Relaxed structures: amorphous P0.6Al0.4O2.1 on 4H-SiC

The learned potential PET-MAD made the insulator by melting and quenching. DFT then relaxed each cell, the stacks only partly.

A periodic stack with two interfaces, and hydrogen caps where the channel is cut (Al14C120H24O83P20Si120), relaxed in r2SCAN:
381
Lattice="9.2284 5.328 0 -9.2284 5.328 0 0 0 46.1797" pbc="T T T"
Si -1.535 2.625 0.008
Si 1.511 2.629 0.086
Si 3.054 5.253 0.083
Si 6.224 5.343 0.06
Si -4.531 8.035 0.08
Si -0.016 10.633 0.072
C -4.616 4.42 0.448
C -7.66 4.442 0.524
C -3.073 1.776 0.645
C 3.111 1.811 0.619
C -1.547 4.391 0.619
C 1.511 4.401 0.643
C -3.065 7.086 0.633
C 3.048 7.055 0.607
C -0.003 1.75 0.679
C 4.655 4.473 0.655
C 0.014 7.084 0.651
C -1.523 9.733 0.668
Si -4.612 4.437 2.442
Si -3.076 1.781 2.517
Si -0.006 1.776 2.542
Si -7.682 4.438 2.483
Si -1.544 4.428 2.492
Si 1.525 4.436 2.526
Si 4.628 4.451 2.54
Si -6.141 7.107 2.522
Si -3.071 7.096 2.504
Si 0.003 7.099 2.506
Si 3.067 7.093 2.502
Si -1.536 9.756 2.531
C -1.538 0.888 3.142
C 1.538 0.888 3.142
C -6.152 3.552 3.142
C -3.076 3.552 3.142
C 0 3.552 3.142
C 3.076 3.552 3.142
C 6.152 3.552 3.142
C -4.614 6.216 3.142
C -1.538 6.216 3.142
C 1.538 6.216 3.142
C 4.614 6.216 3.142
C 0 8.88 3.142
Si -1.538 0.888 5.036
Si 1.538 0.888 5.036
Si -6.152 3.552 5.036
Si -3.076 3.552 5.036
Si 0 3.552 5.036
Si 3.076 3.552 5.036
Si 6.152 3.552 5.036
Si -4.614 6.216 5.036
Si -1.538 6.216 5.036
Si 1.538 6.216 5.036
Si 4.614 6.216 5.036
Si 0 8.88 5.036
C -3.076 1.776 5.666
C 0 1.776 5.666
C 3.076 1.776 5.666
C -7.69 4.44 5.666
C -4.614 4.44 5.666
C -1.538 4.44 5.666
C 1.538 4.44 5.666
C 4.614 4.44 5.666
C 7.69 4.44 5.666
C -3.076 7.104 5.666
C 0 7.104 5.666
C 3.076 7.104 5.666
Si -3.076 1.776 7.554
Si 0 1.776 7.554
Si 3.076 1.776 7.554
Si -7.69 4.44 7.554
Si -4.614 4.44 7.554
Si -1.538 4.44 7.554
Si 1.538 4.44 7.554
Si 4.614 4.44 7.554
Si 7.69 4.44 7.554
Si -3.076 7.104 7.554
Si 0 7.104 7.554
Si 3.076 7.104 7.554
C 0 0 8.178
C -4.614 2.664 8.178
C -1.538 2.664 8.178
C 1.538 2.664 8.178
C 4.614 2.664 8.178
C -6.152 5.328 8.178
C -3.076 5.328 8.178
C 0 5.328 8.178
C 3.076 5.328 8.178
C 6.152 5.328 8.178
C -1.538 7.992 8.178
C 1.538 7.992 8.178
Si 0 0 10.071
Si -4.614 2.664 10.071
Si -1.538 2.664 10.071
Si 1.538 2.664 10.071
Si 4.614 2.664 10.071
Si -6.152 5.328 10.071
Si -3.076 5.328 10.071
Si 0 5.328 10.071
Si 3.076 5.328 10.071
Si 6.152 5.328 10.071
Si -1.538 7.992 10.071
Si 1.538 7.992 10.071
C -3.076 1.776 10.702
C 0 1.776 10.702
C 3.076 1.776 10.702
C -7.69 4.44 10.702
C -4.614 4.44 10.702
C -1.538 4.44 10.702
C 1.538 4.44 10.702
C 4.614 4.44 10.702
C 7.69 4.44 10.702
C -3.076 7.104 10.702
C 0 7.104 10.702
C 3.076 7.104 10.702
H -3.076 1.776 11.772
H 0 1.776 11.772
H 3.076 1.776 11.772
H -7.69 4.44 11.772
H -4.614 4.44 11.772
H -1.538 4.44 11.772
H 1.538 4.44 11.772
H 4.614 4.44 11.772
H 7.69 4.44 11.772
H -3.076 7.104 11.772
H 0 7.104 11.772
H 3.076 7.104 11.772
H -3.076 1.776 15.632
H 0 1.776 15.632
H 3.076 1.776 15.632
H -7.69 4.44 15.632
H -4.614 4.44 15.632
H -1.538 4.44 15.632
H 1.538 4.44 15.632
H 4.614 4.44 15.632
H 7.69 4.44 15.632
H -3.076 7.104 15.632
H 0 7.104 15.632
H 3.076 7.104 15.632
C -3.076 1.776 16.702
C 0 1.776 16.702
C 3.076 1.776 16.702
C -7.69 4.44 16.702
C -4.614 4.44 16.702
C -1.538 4.44 16.702
C 1.538 4.44 16.702
C 4.614 4.44 16.702
C 7.69 4.44 16.702
C -3.076 7.104 16.702
C 0 7.104 16.702
C 3.076 7.104 16.702
Si 0 0 17.333
Si -4.614 2.664 17.333
Si -1.538 2.664 17.333
Si 1.538 2.664 17.333
Si 4.614 2.664 17.333
Si -6.152 5.328 17.333
Si -3.076 5.328 17.333
Si 0 5.328 17.333
Si 3.076 5.328 17.333
Si 6.152 5.328 17.333
Si -1.538 7.992 17.333
Si 1.538 7.992 17.333
C 0 0 19.227
C -4.614 2.664 19.227
C -1.538 2.664 19.227
C 1.538 2.664 19.227
C 4.614 2.664 19.227
C -6.152 5.328 19.227
C -3.076 5.328 19.227
C 0 5.328 19.227
C 3.076 5.328 19.227
C 6.152 5.328 19.227
C -1.538 7.992 19.227
C 1.538 7.992 19.227
Si -3.076 1.776 19.85
Si 0 1.776 19.85
Si 3.076 1.776 19.85
Si -7.69 4.44 19.85
Si -4.614 4.44 19.85
Si -1.538 4.44 19.85
Si 1.538 4.44 19.85
Si 4.614 4.44 19.85
Si 7.69 4.44 19.85
Si -3.076 7.104 19.85
Si 0 7.104 19.85
Si 3.076 7.104 19.85
C -3.076 1.776 21.738
C 0 1.776 21.738
C 3.076 1.776 21.738
C -7.69 4.44 21.738
C -4.614 4.44 21.738
C -1.538 4.44 21.738
C 1.538 4.44 21.738
C 4.614 4.44 21.738
C 7.69 4.44 21.738
C -3.076 7.104 21.738
C 0 7.104 21.738
C 3.076 7.104 21.738
Si -1.538 0.888 22.369
Si 1.538 0.888 22.369
Si -6.152 3.552 22.369
Si -3.076 3.552 22.369
Si 0 3.552 22.369
Si 3.076 3.552 22.369
Si 6.152 3.552 22.369
Si -4.614 6.216 22.369
Si -1.538 6.216 22.369
Si 1.538 6.216 22.369
Si 4.614 6.216 22.369
Si 0 8.88 22.369
C -1.538 0.888 24.262
C 1.538 0.888 24.262
C -6.152 3.552 24.262
C -3.076 3.552 24.262
C 0 3.552 24.262
C 3.076 3.552 24.262
C 6.152 3.552 24.262
C -4.614 6.216 24.262
C -1.538 6.216 24.262
C 1.538 6.216 24.262
C 4.614 6.216 24.262
C 0 8.88 24.262
Si -3.076 1.776 24.835
Si -0.008 1.766 24.873
Si 3.068 1.775 24.863
Si -4.614 4.437 24.899
Si -1.526 4.448 24.902
Si 1.535 4.44 24.883
Si 4.609 4.444 24.896
Si 7.689 4.442 24.882
Si -7.686 4.453 24.911
Si -3.079 7.1 24.911
Si 0.001 7.115 24.926
Si 3.072 7.103 24.912
C -3.085 1.794 26.67
C -0.039 1.756 26.736
C 3.053 1.794 26.718
C 7.666 4.45 26.744
C -4.606 4.433 26.827
C 1.527 4.434 26.755
C -7.67 4.494 26.814
C -1.504 4.466 26.837
C 4.597 4.462 26.839
C -3.102 7.096 26.843
C -0.003 7.149 26.843
C 3.066 7.107 26.838
Si -1.547 2.653 27.305
Si 6.161 5.372 27.319
Si 1.479 2.637 27.358
Si 4.557 2.671 27.355
Si -3.058 5.312 27.44
Si 3.019 5.318 27.432
Si 9.196 5.322 27.442
Si -6.123 5.39 27.397
Si 0.062 5.373 27.437
Si 4.636 7.964 27.37
Si -1.574 8.038 27.468
Si 1.549 8.07 27.488
O 1.352 2.497 28.923
O -1.779 2.535 28.954
O 4.267 2.656 28.998
O 6.19 5.678 28.975
O 4.925 7.795 29.033
O -0.166 10.526 29.034
O -2.996 5.147 29.094
O 2.809 5.244 29.089
O 0.326 5.452 29.095
O -5.819 5.64 29.059
O -1.696 8.198 29.062
O 1.649 8.248 29.07
P -2.995 1.795 29.615
P -5.416 6.867 29.961
P 1.571 5.309 30.077
Al -1.019 9.434 30.109
P -3.099 5.346 30.641
Al 1.122 2.407 30.653
O -4.105 6.566 30.755
Al 1.548 8.2 30.81
O 1.375 4.118 30.948
O 2.771 1.78 30.988
O 1.779 6.484 30.991
O -2.874 1.859 31.076
O -4.048 4.174 31.125
O 4.636 4.011 31.274
O 7.089 4.9 31.262
O -0.111 1.574 31.379
O -1.862 5.508 31.367
O -0.04 8.665 31.352
O -6.451 3.853 31.608
P 5.843 4.227 32.067
Al -1.418 1.051 32.321
P -5.105 3.912 32.304
O -2.641 8.323 32.61
O 4.463 7.91 32.913
Al -0.906 8.569 33.059
O 5.661 5.322 33.185
O -4.986 5.09 33.256
O 8.576 5.023 33.367
O 0.155 7.218 33.547
O -1.712 2.29 33.623
Al 4.71 6.537 34.016
O 0.628 4.784 34.233
P 0.249 6.127 34.62
O -2.924 4.199 34.77
O 3.209 6.406 34.84
P -2.376 2.792 34.89
Al -4.235 5.346 34.867
O -1.586 8.553 34.936
Al 0.057 10.588 34.919
O 1.455 9.534 35.111
O 5.739 7.163 35.289
O 0.709 1.586 35.357
O -1.19 6.124 35.377
O -3.502 6.879 35.383
P -2.088 7.363 35.69
O 1.04 6.754 35.866
O -5.534 5.037 35.967
O -1.355 2.868 36.105
P 2.586 6.634 36.232
P -6.829 4.311 36.32
O 8.148 5.664 36.255
P -0.348 1.68 36.471
O 2.86 8.177 36.674
O -1.867 7.634 37.223
O 2.934 5.734 37.307
O -7.555 4.997 37.442
O 0.138 1.908 37.873
O -4.05 8.055 38.313
P -2.56 8.265 38.522
Al 1.208 0.787 38.801
O 7.213 4.291 38.82
O -4.495 5.389 39.307
O 2.515 1.628 39.508
Al -5.019 7.085 39.514
O -6.669 4.05 39.71
O -2.087 7.27 39.671
O -4.38 3 39.988
P -5.215 4.323 40.149
O 6.69 6.572 40.102
O -8.926 5.385 40.177
Al 7.754 5.226 40.554
P -2.989 2.555 40.786
O -2.037 3.659 40.821
O -4.169 7.751 40.944
Al -7.418 4.915 41.225
P -2.652 7.692 41.159
O -2.055 9.067 41.419
O -5.508 4.839 41.572
O -3.618 2.151 42.134
O -2.288 6.632 42.131
O 1.195 9.046 42.333
O 1.592 1.016 42.422
O 7.895 6.008 42.461
O 2.679 7.029 42.485
O 0.188 6.814 42.653
O 4.537 4.933 42.769
P 1.366 7.675 42.943
O 3.131 2.819 42.952
Al 4.322 6.797 42.987
P 2.283 1.597 43.583
Al -1.327 6.326 43.645
P 3.927 3.949 43.708
P 7.788 6.119 43.919
O -6.162 5.862 44.419
O -1.476 2.25 44.525
O -2.779 5.481 44.479
O 1.552 7.932 44.506
O 1.424 2.397 44.595
O 4.83 3.055 44.595
O 3.003 4.799 44.626
O -0.127 5.292 44.578
O 6.519 5.429 44.57
O 9.028 5.422 44.598
O 4.526 7.498 44.556
O -1.452 7.879 44.571
Si -3.018 5.327 46.036
Si -6.126 5.397 46.098
Si 1.519 7.942 46.135
Si 4.593 7.897 46.095
Si -0.03 5.303 46.153
Si -1.511 7.954 46.152

A periodic stack with two interfaces, and hydrogen caps where the channel is cut (Al14C120H24O83P20Si120), relaxed in r2SCAN:
381
Lattice="9.2284 5.328 0 -9.2284 5.328 0 0 0 48.1035" pbc="T T T"
Si 4.601 2.679 0.049
Si -1.51 8.023 -0.004
Si 1.532 8.009 0
Si 4.607 7.994 0.03
Si -1.537 2.712 0.066
Si -6.172 5.326 0.055
Si -3.086 5.342 0.094
C 1.521 4.428 0.532
C -0.02 1.798 0.628
C 4.583 4.44 0.641
C 7.657 4.448 0.638
C -7.734 4.472 0.6
C -1.533 4.478 0.635
C -3.073 7.13 0.604
C 0.007 7.123 0.636
C 3.065 7.096 0.627
C 6.157 7.088 0.571
C -4.622 4.45 0.661
C -6.136 7.094 0.66
Si -0.002 1.779 2.515
Si -4.618 4.442 2.537
Si -1.529 4.449 2.525
Si 1.533 4.439 2.471
Si 4.608 4.44 2.522
Si 7.685 4.441 2.515
Si -6.147 7.101 2.534
Si -3.075 7.112 2.517
Si 0.005 7.106 2.512
Si 3.071 7.096 2.507
Si 6.154 7.095 2.504
Si 1.525 9.774 2.506
C -1.538 0.888 3.142
C 1.538 0.888 3.142
C -6.152 3.552 3.142
C -3.076 3.552 3.142
C 0 3.552 3.142
C 3.076 3.552 3.142
C 6.152 3.552 3.142
C -4.614 6.216 3.142
C -1.538 6.216 3.142
C 1.538 6.216 3.142
C 4.614 6.216 3.142
C 0 8.88 3.142
Si -1.538 0.888 5.036
Si 1.538 0.888 5.036
Si -6.152 3.552 5.036
Si -3.076 3.552 5.036
Si 0 3.552 5.036
Si 3.076 3.552 5.036
Si 6.152 3.552 5.036
Si -4.614 6.216 5.036
Si -1.538 6.216 5.036
Si 1.538 6.216 5.036
Si 4.614 6.216 5.036
Si 0 8.88 5.036
C -3.076 1.776 5.666
C 0 1.776 5.666
C 3.076 1.776 5.666
C -7.69 4.44 5.666
C -4.614 4.44 5.666
C -1.538 4.44 5.666
C 1.538 4.44 5.666
C 4.614 4.44 5.666
C 7.69 4.44 5.666
C -3.076 7.104 5.666
C 0 7.104 5.666
C 3.076 7.104 5.666
Si -3.076 1.776 7.554
Si 0 1.776 7.554
Si 3.076 1.776 7.554
Si -7.69 4.44 7.554
Si -4.614 4.44 7.554
Si -1.538 4.44 7.554
Si 1.538 4.44 7.554
Si 4.614 4.44 7.554
Si 7.69 4.44 7.554
Si -3.076 7.104 7.554
Si 0 7.104 7.554
Si 3.076 7.104 7.554
C 0 0 8.178
C -4.614 2.664 8.178
C -1.538 2.664 8.178
C 1.538 2.664 8.178
C 4.614 2.664 8.178
C -6.152 5.328 8.178
C -3.076 5.328 8.178
C 0 5.328 8.178
C 3.076 5.328 8.178
C 6.152 5.328 8.178
C -1.538 7.992 8.178
C 1.538 7.992 8.178
Si 0 0 10.071
Si -4.614 2.664 10.071
Si -1.538 2.664 10.071
Si 1.538 2.664 10.071
Si 4.614 2.664 10.071
Si -6.152 5.328 10.071
Si -3.076 5.328 10.071
Si 0 5.328 10.071
Si 3.076 5.328 10.071
Si 6.152 5.328 10.071
Si -1.538 7.992 10.071
Si 1.538 7.992 10.071
C -3.076 1.776 10.702
C 0 1.776 10.702
C 3.076 1.776 10.702
C -7.69 4.44 10.702
C -4.614 4.44 10.702
C -1.538 4.44 10.702
C 1.538 4.44 10.702
C 4.614 4.44 10.702
C 7.69 4.44 10.702
C -3.076 7.104 10.702
C 0 7.104 10.702
C 3.076 7.104 10.702
H -3.076 1.776 11.772
H 0 1.776 11.772
H 3.076 1.776 11.772
H -7.69 4.44 11.772
H -4.614 4.44 11.772
H -1.538 4.44 11.772
H 1.538 4.44 11.772
H 4.614 4.44 11.772
H 7.69 4.44 11.772
H -3.076 7.104 11.772
H 0 7.104 11.772
H 3.076 7.104 11.772
H -3.076 1.776 15.632
H 0 1.776 15.632
H 3.076 1.776 15.632
H -7.69 4.44 15.632
H -4.614 4.44 15.632
H -1.538 4.44 15.632
H 1.538 4.44 15.632
H 4.614 4.44 15.632
H 7.69 4.44 15.632
H -3.076 7.104 15.632
H 0 7.104 15.632
H 3.076 7.104 15.632
C -3.076 1.776 16.702
C 0 1.776 16.702
C 3.076 1.776 16.702
C -7.69 4.44 16.702
C -4.614 4.44 16.702
C -1.538 4.44 16.702
C 1.538 4.44 16.702
C 4.614 4.44 16.702
C 7.69 4.44 16.702
C -3.076 7.104 16.702
C 0 7.104 16.702
C 3.076 7.104 16.702
Si 0 0 17.333
Si -4.614 2.664 17.333
Si -1.538 2.664 17.333
Si 1.538 2.664 17.333
Si 4.614 2.664 17.333
Si -6.152 5.328 17.333
Si -3.076 5.328 17.333
Si 0 5.328 17.333
Si 3.076 5.328 17.333
Si 6.152 5.328 17.333
Si -1.538 7.992 17.333
Si 1.538 7.992 17.333
C 0 0 19.227
C -4.614 2.664 19.227
C -1.538 2.664 19.227
C 1.538 2.664 19.227
C 4.614 2.664 19.227
C -6.152 5.328 19.227
C -3.076 5.328 19.227
C 0 5.328 19.227
C 3.076 5.328 19.227
C 6.152 5.328 19.227
C -1.538 7.992 19.227
C 1.538 7.992 19.227
Si -3.076 1.776 19.85
Si 0 1.776 19.85
Si 3.076 1.776 19.85
Si -7.69 4.44 19.85
Si -4.614 4.44 19.85
Si -1.538 4.44 19.85
Si 1.538 4.44 19.85
Si 4.614 4.44 19.85
Si 7.69 4.44 19.85
Si -3.076 7.104 19.85
Si 0 7.104 19.85
Si 3.076 7.104 19.85
C -3.076 1.776 21.738
C 0 1.776 21.738
C 3.076 1.776 21.738
C -7.69 4.44 21.738
C -4.614 4.44 21.738
C -1.538 4.44 21.738
C 1.538 4.44 21.738
C 4.614 4.44 21.738
C 7.69 4.44 21.738
C -3.076 7.104 21.738
C 0 7.104 21.738
C 3.076 7.104 21.738
Si -1.538 0.888 22.369
Si 1.538 0.888 22.369
Si -6.152 3.552 22.369
Si -3.076 3.552 22.369
Si 0 3.552 22.369
Si 3.076 3.552 22.369
Si 6.152 3.552 22.369
Si -4.614 6.216 22.369
Si -1.538 6.216 22.369
Si 1.538 6.216 22.369
Si 4.614 6.216 22.369
Si 0 8.88 22.369
C -1.538 0.888 24.262
C 1.538 0.888 24.262
C -6.152 3.552 24.262
C -3.076 3.552 24.262
C 0 3.552 24.262
C 3.076 3.552 24.262
C 6.152 3.552 24.262
C -4.614 6.216 24.262
C -1.538 6.216 24.262
C 1.538 6.216 24.262
C 4.614 6.216 24.262
C 0 8.88 24.262
Si -3.064 1.782 24.924
Si -0.003 1.765 24.883
Si -4.618 4.438 24.901
Si -1.539 4.43 24.882
Si 1.544 4.434 24.885
Si 4.607 4.446 24.917
Si -6.154 7.096 24.899
Si -3.082 7.108 24.877
Si -0.003 7.116 24.861
Si 3.082 7.105 24.921
Si -1.536 9.758 24.913
Si 1.541 9.763 24.875
C -0.017 7.118 26.71
C 1.55 9.745 26.702
C 0 1.734 26.751
C -4.607 4.444 26.81
C -1.535 4.428 26.777
C 1.539 4.414 26.76
C 4.597 4.459 26.826
C -6.151 7.082 26.803
C -3.102 7.109 26.772
C 3.091 7.107 26.837
C -1.547 9.74 26.823
C -3.036 1.799 26.86
Si 1.523 2.618 27.334
Si -3.067 5.33 27.323
Si 0.009 5.355 27.299
Si -4.592 2.682 27.439
Si -1.442 2.665 27.449
Si 4.579 2.683 27.389
Si -1.545 7.954 27.37
Si 1.508 8 27.395
Si 0.041 10.593 27.423
Si -6.193 5.283 27.458
Si 3.036 5.33 27.488
Si 6.162 5.331 27.46
O 0.012 5.517 28.876
O 1.428 2.462 28.992
O 4.554 2.718 29.041
O -6.298 5.116 29.045
O 6.177 5.389 29.044
O -2.953 5.461 29.024
O 1.374 8.012 28.997
O 0.218 10.47 28.992
O -4.414 2.837 29.107
O -1.054 2.775 29.136
O 2.824 5.347 29.11
O -1.719 7.68 29.104
P -2.356 6.545 29.92
Al 1.588 9.571 29.889
P 0.276 2.707 30.011
Al 1.324 5.511 29.992
P 4.482 2.717 30.607
P 4.402 8.086 30.6
O 0.677 3.973 30.736
Al 6.002 5.411 30.737
O -1.417 5.822 30.926
O -3.429 7.069 30.889
O 3.007 8.473 30.889
O 0.122 1.638 31.064
O 4.987 4.04 31.147
O 3.305 2.135 31.217
O 4.915 6.77 31.16
O -3.885 3.865 31.366
O 0.747 9.892 31.427
O 7.539 5.307 31.515
O 0.906 6.519 31.462
P -0.242 0.273 31.971
P -0.415 6.279 32.124
O -1.23 7.385 32.85
P -3.389 3.693 32.855
O -2.246 2.832 33.09
O -0.515 5.184 33.197
O -0.089 0.592 33.387
O -3.334 5.129 33.442
O -4.744 3.083 33.556
Al -1.929 6.061 33.886
O 3.164 6.601 34.808
P 4.135 7.664 34.864
O -5.849 3.693 35.65
O -2.204 6.437 35.595
O 5.429 7.449 35.692
O -4.401 5.628 36.517
O -2.238 4.244 36.809
P -2.77 5.673 36.755
P -5.365 4.429 36.881
Al -3.056 2.715 37.131
O 0.31 9.25 37.239
O -6.625 5.159 37.532
O -4.547 3.531 37.782
P -8.139 4.805 38.065
O -2.596 6.393 38.065
O -2.036 1.709 38.226
O 0.37 0.902 38.382
O 2.714 7.621 39.059
P -0.926 1.358 39.211
O 1.385 9.735 39.567
Al -2.054 6.383 39.742
O -5.402 4.446 39.935
O 7.832 5.34 39.993
O -1.939 8.196 39.971
P 2.575 8.698 40.011
O 1.913 3.565 40.141
O -0.778 5.338 40.091
O -0.565 2.432 40.173
O -5.857 6.895 40.279
O -3.562 5.966 40.646
Al 0.289 4.205 40.792
P -5.015 5.662 40.84
P -1.758 9.383 40.864
P 2.689 2.748 41.142
O 2.31 8.481 41.467
O 3.978 3.461 41.705
O 6.243 4.383 41.701
O 4.291 6.008 41.682
O -0.584 9.063 41.813
O 1.897 2.097 42.244
O -5.469 5.366 42.227
P 4.734 4.775 42.295
O 0.826 4.444 42.398
Al -6.561 4.119 42.9
O -8.187 4.751 43.325
P -0.173 9.171 43.418
Al 1.31 3.305 43.6
O 4.892 4.603 43.785
O 0.136 7.8 43.952
O -1.399 9.78 44.02
O 3.322 8.628 44.152
O -0.277 3.081 44.363
O 2.862 3.075 44.484
O -2.699 3.976 44.519
O -1.961 6.321 44.488
O -2.198 1.537 44.606
O -4.461 5.957 44.59
P -1.637 2.883 44.995
P -3.104 5.482 45.018
Al 4.119 4.202 45.413
Al -0.56 6.959 45.444
Al 7.445 5.352 45.488
Al -6.054 6.978 45.675
Al 3.123 8.781 45.803
O 5.986 5.039 46.418
O 3.195 5.258 46.411
O -0.037 5.592 46.402
O 1.703 2.23 46.514
O 4.46 2.701 46.452
O -4.687 2.796 46.537
O -1.51 2.96 46.511
O -6.138 5.271 46.451
O -3.045 5.359 46.541
O 8.86 5.476 46.462
O -1.393 8.085 46.476
O 1.628 8.096 46.468
Si 3.065 5.331 48.035
Si 0.006 5.381 48.026
Si 1.544 2.606 48.073
Si 6.101 5.275 48.091
Si 9.151 5.367 48.064
